Relaxed structures from a DFT study of CH3CH2CHC adsorbed on Si-terminated ZrSi2(021) (axes c < a < b)

They can include metastable forms and reference structures, such as a clean host or a free molecule. Learned potentials proposed many of the starting structures, and made any amorphous part.

A slab (C4H6Si36Zr18), relaxed in rev-vdW-DF2 with the first 30 atoms held:
64
Lattice="9.9472 0 0 -3.7619 9.2084 0 0 0 25" pbc="T T F"
Si 2.498 0.55 6
Si 4.559 3.619 6
Si 6.621 6.689 6
Si 7.399 1.712 6.352
Si -0.487 4.781 6.352
Si 1.575 7.851 6.352
Zr 9.669 0.187 7.045
Zr 1.783 3.256 7.045
Zr 3.845 6.326 7.045
Zr 4.782 1.242 7.301
Zr 6.844 4.311 7.301
Zr -1.041 7.381 7.301
Si -0.833 2.787 7.994
Si 1.229 5.856 7.994
Si 3.291 8.926 7.994
Si 2.007 0.879 8.345
Si 4.068 3.949 8.345
Si 6.13 7.018 8.345
Si 5.917 2.707 9.291
Si -1.969 5.777 9.291
Si 0.093 8.846 9.291
Si 8.756 0.8 9.642
Si 0.871 3.869 9.642
Si 2.932 6.939 9.642
Zr 3.141 2.345 10.335
Zr 5.202 5.414 10.335
Zr -2.683 8.484 10.335
Zr 6.14 0.33 10.591
Zr 8.202 3.4 10.591
Zr 0.316 6.469 10.591
Si 0.518 1.886 11.278
Si 2.571 4.952 11.271
Si 4.64 8.022 11.279
Si -0.426 9.188 11.65
Si 5.401 3.052 11.674
Si -2.478 6.124 11.654
Si 7.227 1.829 12.614
Si -0.665 4.887 12.606
Si 1.416 7.972 12.595
Si -3.546 9.088 12.943
Si 2.256 2.955 13.012
Si 4.289 6.002 12.997
Zr 4.514 1.385 13.623
Zr 6.609 4.486 13.645
Zr -1.258 7.535 13.619
Zr -0.412 2.439 13.908
Zr 1.648 5.574 13.878
Zr 3.792 8.672 13.908
Si 5.971 7.115 14.423
Si 1.848 0.993 14.483
Si 3.852 4.106 14.54
Si -0.875 5.01 14.945
Si 1.223 8.132 14.929
Si 6.829 2.067 15.033
C 8.372 1.142 15.448
C 8.671 0.158 16.363
H 5.963 9.057 16.446
H 3.801 6.771 16.976
H 2.986 9.144 17.295
C 4.038 8.879 17.49
C 4.18 7.388 17.805
H 5.235 7.118 17.968
H 8.107 0.252 18.382
H 3.617 7.126 18.712

A slab (C4H6Si36Zr18), relaxed in rev-vdW-DF2 with the first 30 atoms held:
64
Lattice="9.9472 0 0 -3.7619 9.2084 0 0 0 25" pbc="T T F"
Si 2.498 0.55 6
Si 4.559 3.619 6
Si 6.621 6.689 6
Si 7.399 1.712 6.352
Si -0.487 4.781 6.352
Si 1.575 7.851 6.352
Zr 9.669 0.187 7.045
Zr 1.783 3.256 7.045
Zr 3.845 6.326 7.045
Zr 4.782 1.242 7.301
Zr 6.844 4.311 7.301
Zr -1.041 7.381 7.301
Si -0.833 2.787 7.994
Si 1.229 5.856 7.994
Si 3.291 8.926 7.994
Si 2.007 0.879 8.345
Si 4.068 3.949 8.345
Si 6.13 7.018 8.345
Si 5.917 2.707 9.291
Si -1.969 5.777 9.291
Si 0.093 8.846 9.291
Si 8.756 0.8 9.642
Si 0.871 3.869 9.642
Si 2.932 6.939 9.642
Zr 3.141 2.345 10.335
Zr 5.202 5.414 10.335
Zr -2.683 8.484 10.335
Zr 6.14 0.33 10.591
Zr 8.202 3.4 10.591
Zr 0.316 6.469 10.591
Si 0.508 1.891 11.269
Si 2.565 4.954 11.268
Si 4.642 8.018 11.295
Si 3.345 0.001 11.643
Si 5.388 3.041 11.639
Si -2.45 6.103 11.637
Si 7.22 1.828 12.582
Si -0.652 4.894 12.626
Si 1.4 7.974 12.584
Si 2.25 2.956 12.996
Si 4.282 5.976 13
Si -3.549 9.127 13.009
Zr 6.606 4.442 13.613
Zr -1.252 7.553 13.623
Zr 4.54 1.408 13.651
Zr 3.696 8.654 13.818
Zr -0.413 2.49 13.861
Zr 1.664 5.584 13.863
Si 5.982 7.11 14.417
Si 1.832 1.066 14.523
Si 3.846 4.058 14.534
Si 7.012 1.962 14.926
Si 1.2 8.118 14.93
Si -0.935 5.081 15.026
C 7.443 6.11 15.179
C 6.553 6.663 16.242
H 5.867 5.94 16.714
H -2.217 8.412 16.677
H 5.349 9.122 16.989
C -2.93 7.744 17.194
C 5.868 8.559 17.782
H -2.36 7.255 18.009
H 5.128 7.909 18.274
H 0.046 0.076 18.524

A slab (C4H6Si36Zr18), relaxed in rev-vdW-DF2 with the first 30 atoms held:
64
Lattice="9.9472 0 0 -3.7619 9.2084 0 0 0 25" pbc="T T F"
Si 2.498 0.55 6
Si 4.559 3.619 6
Si 6.621 6.689 6
Si 7.399 1.712 6.352
Si -0.487 4.781 6.352
Si 1.575 7.851 6.352
Zr 9.669 0.187 7.045
Zr 1.783 3.256 7.045
Zr 3.845 6.326 7.045
Zr 4.782 1.242 7.301
Zr 6.844 4.311 7.301
Zr -1.041 7.381 7.301
Si -0.833 2.787 7.994
Si 1.229 5.856 7.994
Si 3.291 8.926 7.994
Si 2.007 0.879 8.345
Si 4.068 3.949 8.345
Si 6.13 7.018 8.345
Si 5.917 2.707 9.291
Si -1.969 5.777 9.291
Si 0.093 8.846 9.291
Si 8.756 0.8 9.642
Si 0.871 3.869 9.642
Si 2.932 6.939 9.642
Zr 3.141 2.345 10.335
Zr 5.202 5.414 10.335
Zr -2.683 8.484 10.335
Zr 6.14 0.33 10.591
Zr 8.202 3.4 10.591
Zr 0.316 6.469 10.591
Si 0.51 1.883 11.27
Si 2.577 4.953 11.283
Si 4.638 8.023 11.285
Si -2.485 6.115 11.649
Si 5.41 3.055 11.651
Si -0.423 9.191 11.669
Si 7.223 1.815 12.607
Si -0.643 4.902 12.599
Si 1.412 7.963 12.605
Si 2.227 2.934 12.989
Si 4.328 6.017 12.959
Si -3.568 9.104 13.004
Zr 4.549 1.423 13.628
Zr 6.626 4.464 13.619
Zr -1.311 7.524 13.617
Zr -0.412 2.506 13.88
Zr 1.719 5.596 13.925
Zr 3.715 8.578 13.942
Si 3.9 4.034 14.418
Si 1.791 1.036 14.537
Si 5.981 7.14 14.462
Si 7.009 1.951 14.945
Si -0.841 5.061 14.939
Si 0.991 8.221 14.981
C 2.529 7.325 15.502
C 2.607 6.395 16.514
H 4.727 6.042 16.599
H 1.677 6.057 17.007
H 3.641 3.819 17.244
C 3.846 5.989 17.261
C 3.749 4.641 17.97
H 4.009 6.784 18.018
H 4.648 4.448 18.572
H 2.877 4.607 18.641

A slab (C4H6Si36Zr18), relaxed in rev-vdW-DF2 with the first 30 atoms held:
64
Lattice="9.9472 0 0 -3.7619 9.2084 0 0 0 25" pbc="T T F"
Si 2.498 0.55 6
Si 4.559 3.619 6
Si 6.621 6.689 6
Si 7.399 1.712 6.352
Si -0.487 4.781 6.352
Si 1.575 7.851 6.352
Zr 9.669 0.187 7.045
Zr 1.783 3.256 7.045
Zr 3.845 6.326 7.045
Zr 4.782 1.242 7.301
Zr 6.844 4.311 7.301
Zr -1.041 7.381 7.301
Si -0.833 2.787 7.994
Si 1.229 5.856 7.994
Si 3.291 8.926 7.994
Si 2.007 0.879 8.345
Si 4.068 3.949 8.345
Si 6.13 7.018 8.345
Si 5.917 2.707 9.291
Si -1.969 5.777 9.291
Si 0.093 8.846 9.291
Si 8.756 0.8 9.642
Si 0.871 3.869 9.642
Si 2.932 6.939 9.642
Zr 3.141 2.345 10.335
Zr 5.202 5.414 10.335
Zr -2.683 8.484 10.335
Zr 6.14 0.33 10.591
Zr 8.202 3.4 10.591
Zr 0.316 6.469 10.591
Si 0.51 1.882 11.272
Si 2.578 4.953 11.284
Si 4.64 8.024 11.281
Si -2.486 6.116 11.649
Si 5.409 3.055 11.652
Si -0.422 9.191 11.673
Si 7.221 1.814 12.605
Si -0.642 4.902 12.595
Si 1.404 7.967 12.612
Si 2.229 2.938 12.997
Si 4.338 6.011 12.951
Si -3.572 9.092 13.012
Zr 4.548 1.421 13.639
Zr 6.628 4.463 13.618
Zr -1.312 7.524 13.62
Zr -0.415 2.504 13.877
Zr 1.728 5.606 13.922
Zr 3.707 8.575 13.909
Si 3.908 4.041 14.438
Si 1.788 1.037 14.539
Si 5.971 7.13 14.484
Si 7.008 1.939 14.943
Si -0.839 5.063 14.928
Si 0.992 8.23 15.023
C 2.515 7.296 15.474
H 3.915 6.024 16.407
C 2.874 6.378 16.427
H 0.062 6.502 17.221
H 1.951 4.84 17.583
C 2.127 5.928 17.659
C 0.832 6.656 17.993
H 0.997 7.74 18.095
H 2.839 6.033 18.5
H 0.422 6.286 18.944

A slab (C4H6Si36Zr18), relaxed in rev-vdW-DF2 with the first 30 atoms held:
64
Lattice="9.9472 0 0 -3.7619 9.2084 0 0 0 25" pbc="T T F"
Si 2.498 0.55 6
Si 4.559 3.619 6
Si 6.621 6.689 6
Si 7.399 1.712 6.352
Si -0.487 4.781 6.352
Si 1.575 7.851 6.352
Zr 9.669 0.187 7.045
Zr 1.783 3.256 7.045
Zr 3.845 6.326 7.045
Zr 4.782 1.242 7.301
Zr 6.844 4.311 7.301
Zr -1.041 7.381 7.301
Si -0.833 2.787 7.994
Si 1.229 5.856 7.994
Si 3.291 8.926 7.994
Si 2.007 0.879 8.345
Si 4.068 3.949 8.345
Si 6.13 7.018 8.345
Si 5.917 2.707 9.291
Si -1.969 5.777 9.291
Si 0.093 8.846 9.291
Si 8.756 0.8 9.642
Si 0.871 3.869 9.642
Si 2.932 6.939 9.642
Zr 3.141 2.345 10.335
Zr 5.202 5.414 10.335
Zr -2.683 8.484 10.335
Zr 6.14 0.33 10.591
Zr 8.202 3.4 10.591
Zr 0.316 6.469 10.591
Si 0.504 1.884 11.27
Si 2.58 4.948 11.296
Si 4.631 8.03 11.269
Si 5.433 3.03 11.636
Si -2.479 6.14 11.639
Si -0.436 9.182 11.642
Si 7.233 1.822 12.624
Si -0.662 4.903 12.581
Si 1.394 7.968 12.584
Si 2.22 2.906 13.011
Si 4.333 6.051 13.003
Si -3.588 9.077 12.993
Zr 4.543 1.374 13.62
Zr 6.632 4.482 13.614
Zr -1.288 7.544 13.65
Zr 1.632 5.585 13.816
Zr -0.398 2.511 13.863
Zr 3.707 8.625 13.862
Si 3.923 4.054 14.436
Si 1.768 0.968 14.518
Si 5.945 7.184 14.534
Si -0.862 5.046 14.927
Si 1.184 8.101 14.93
Si 6.954 2.012 15.021
C 5.406 3.072 15.177
C 4.565 3.682 16.251
H 3.211 2.049 16.645
H 4.991 4.577 16.734
C 3.782 2.808 17.21
H 5.419 1.449 17.695
H 3.039 3.427 17.741
C 4.707 2.112 18.213
H 5.289 2.844 18.794
H 4.129 1.498 18.919
